Relaxed crystal structures

LiUO2(AsO4) (P-1), relaxed in r2SCAN+rVV10:
{"group": "P-1", "cell": {"a": 5.097, "b": 9.988, "c": 10.992, "alpha": 66.19, "beta": 75.8, "gamma": 75.7}, "sites": [["Li", "2i", 0.0417, 0.4055, 0.2], ["Li", "2i", 0.048, 0.8709, 0.2776], ["U", "2i", 0.001, 0.2123, 0.0203], ["U", "2i", 0.4763, 0.3029, 0.4801], ["As", "2i", 0.4346, 0.6057, 0.2263], ["As", "2i", 0.4399, 0.0769, 0.286], ["O", "2i", 0.1454, 0.2872, 0.5857], ["O", "2i", 0.1898, 0.6857, 0.6226], ["O", "2i", 0.2203, 0.7602, 0.1514], ["O", "2i", 0.2238, 0.6303, 0.9519], ["O", "2i", 0.2348, 0.0608, -0.0106], ["O", "2i", 0.2511, 0.2059, 0.1703], ["O", "2i", 0.2248, 0.9476, 0.7848], ["O", "2i", 0.2425, 0.3908, 0.8595], ["O", "2i", 0.3218, 0.4477, 0.262], ["O", "2i", 0.332, 0.9112, 0.3482], ["O", "2i", 0.4001, 0.1395, 0.4109], ["O", "2i", 0.4334, 0.5889, 0.3864]]}

LiMoO2(AsO4) (Pna21), relaxed in r2SCAN+rVV10:
{"group": "Pna2_1", "cell": {"a": 9.771, "b": 7.63, "c": 6.501}, "sites": [["Li", "4a", 0.9803, 0.3724, 0.41], ["Mo", "4a", 0.8092, 1.0434, 0.2699], ["As", "4a", 0.1641, 0.0357, 0.2791], ["O", "4a", 1.0191, 0.1505, 0.2864], ["O", "4a", 0.3012, 0.1674, 0.2885], ["O", "4a", 0.8775, 0.8401, 0.2522], ["O", "4a", 0.6347, 1.0071, 0.2761], ["O", "4a", 0.8285, 0.0922, 0.5679], ["O", "4a", 0.8255, 0.1078, 0.9786]]}

LiMoO2(AsO4) (Pna21), relaxed in r2SCAN+rVV10:
{"group": "Pna2_1", "cell": {"a": 9.339, "b": 4.884, "c": 8.839}, "sites": [["Li", "4a", 0.1227, 0.1015, 0], ["Mo", "4a", 0.1614, 0.1088, 0.3538], ["As", "4a", 0.0512, 0.4024, 0.6726], ["O", "4a", 0.005, 0.7902, 0.3183], ["O", "4a", 0.0126, 0.2393, 0.5065], ["O", "4a", 0.0206, 0.2836, 0.1783], ["O", "4a", 0.2346, 0.4407, 0.6784], ["O", "4a", 0.2463, 0.9074, 0.8528], ["O", "4a", 0.2489, 0.4222, 0.9849]]}

LiAsTeO6 (P312), relaxed in r2SCAN+rVV10:
{"group": "P312", "cell": {"a": 4.944, "c": 4.651}, "sites": [["Li", "1a", 0, 0, 0], ["Te", "1d", "1/3", "2/3", 0.5], ["As", "1f", "2/3", "1/3", 0.5], ["O", "6l", 0.3729, 0.0134, 0.2762]]}

LiAsTeO6 (P42nm), relaxed in r2SCAN+rVV10:
{"group": "P4_2nm", "cell": {"a": 4.494, "c": 8.647}, "sites": [["Li", "2a", 0, 0, 0], ["Te", "2a", 0, 0, 0.3319], ["As", "2a", 0, 0, 0.6713], ["O", "4c", 0.3122, 0.3122, 0.0086], ["O", "4c", 0.3052, 0.3052, 0.3253], ["O", "4c", 0.2917, 0.2917, 0.6725]]}

LiAsTeO6 (R3), relaxed in r2SCAN+rVV10:
{"group": "R3", "cell": {"a": 4.912, "c": 12.685}, "sites": [["Te", "3a", 0, 0, 0], ["As", "3a", 0, 0, 0.4996], ["Li", "3a", 0, 0, 0.2867], ["O", "9b", 0.6254, -0.0064, 0.244], ["O", "9b", 0.3854, 0.02, 0.7453]]}

LiAsTeO6 (R3), relaxed in r2SCAN+rVV10:
{"group": "R3", "cell": {"a": 4.962, "c": 14.397}, "sites": [["As", "3a", 0, 0, 0.163], ["Te", "3a", 0, 0, 0.8368], ["Li", "3a", 0, 0, 0.3592], ["O", "9b", 0.313, 0.0338, 0.2397], ["O", "9b", 0.6575, 0.9604, 0.76]]}

ZnSbAsO6 (P42nm), relaxed in r2SCAN+rVV10:
{"group": "P4_2nm", "cell": {"a": 4.555, "c": 8.949}, "sites": [["Zn", "2a", 0, 0, 0], ["Sb", "2a", 0, 0, 0.3316], ["As", "2a", 0, 0, 0.6679], ["O", "4c", 0.3149, 0.3149, 0.0105], ["O", "4c", 0.3083, 0.3083, 0.3193], ["O", "4c", 0.2874, 0.2874, 0.6718]]}

LiMoO2(AsO4) (P42nm), relaxed in r2SCAN+rVV10:
{"group": "P4_2nm", "cell": {"a": 4.562, "c": 8.562}, "sites": [["Li", "2a", 0, 0, 0], ["Mo", "2a", 0, 0, 0.3292], ["As", "2a", 0, 0, 0.674], ["O", "4c", 0.3183, 0.3183, 0.0115], ["O", "4c", 0.3005, 0.3005, 0.3222], ["O", "4c", 0.2847, 0.2847, 0.6867]]}

LiAsTeO6 (P-421m), relaxed in r2SCAN+rVV10:
{"group": "P-42_1m", "cell": {"a": 4.492, "c": 8.689}, "sites": [["Li", "2c", 0, 0.5, 0.7421], ["Te", "2c", 0, 0.5, 0.0937], ["As", "2c", 0, 0.5, 0.4342], ["O", "4e", 0.3104, 0.8104, 0.7388], ["O", "4e", 0.3032, 0.8032, 0.077], ["O", "4e", 0.2949, 0.7949, 0.4248]]}

AgMoO2(AsO4) (Pna21), relaxed in r2SCAN+rVV10:
{"group": "Pna2_1", "cell": {"a": 10.027, "b": 7.122, "c": 6.539}, "sites": [["Ag", "4a", 0.9921, 0.5677, 0.41], ["Mo", "4a", 0.8273, 1.0516, 0.1925], ["As", "4a", 0.1626, 0.0297, 0.1892], ["O", "4a", 1.0278, 0.1678, 0.183], ["O", "4a", 0.3086, 0.145, 0.1898], ["O", "4a", 0.896, 0.8318, 0.2008], ["O", "4a", 0.658, 1.0016, 0.1778], ["O", "4a", 0.8356, 0.1153, 0.483], ["O", "4a", 0.8417, 0.1139, 0.8955]]}

LiAsTeO6 (P-31c), relaxed in r2SCAN+rVV10:
{"group": "P-31c", "cell": {"a": 4.944, "c": 9.28}, "sites": [["Li", "2b", 0, 0, 0], ["As", "2c", "1/3", "2/3", 0.25], ["Te", "2d", "2/3", "1/3", 0.25], ["O", "12i", 0.0138, 0.3731, 0.1379]]}

LiAsTeO6 (P321), relaxed in r2SCAN+rVV10:
{"group": "P321", "cell": {"a": 8.339, "c": 4.535}, "sites": [["Li", "3e", 0.3677, 0, 0], ["Te", "3f", 0.691, 0, 0.5], ["As", "1a", 0, 0, 0], ["As", "2d", "1/3", "2/3", 0.5175], ["O", "6g", 0.1066, 0.8986, 0.7698], ["O", "6g", 0.4121, 0.5359, 0.7335], ["O", "6g", 0.2266, 0.4536, 0.2856]]}
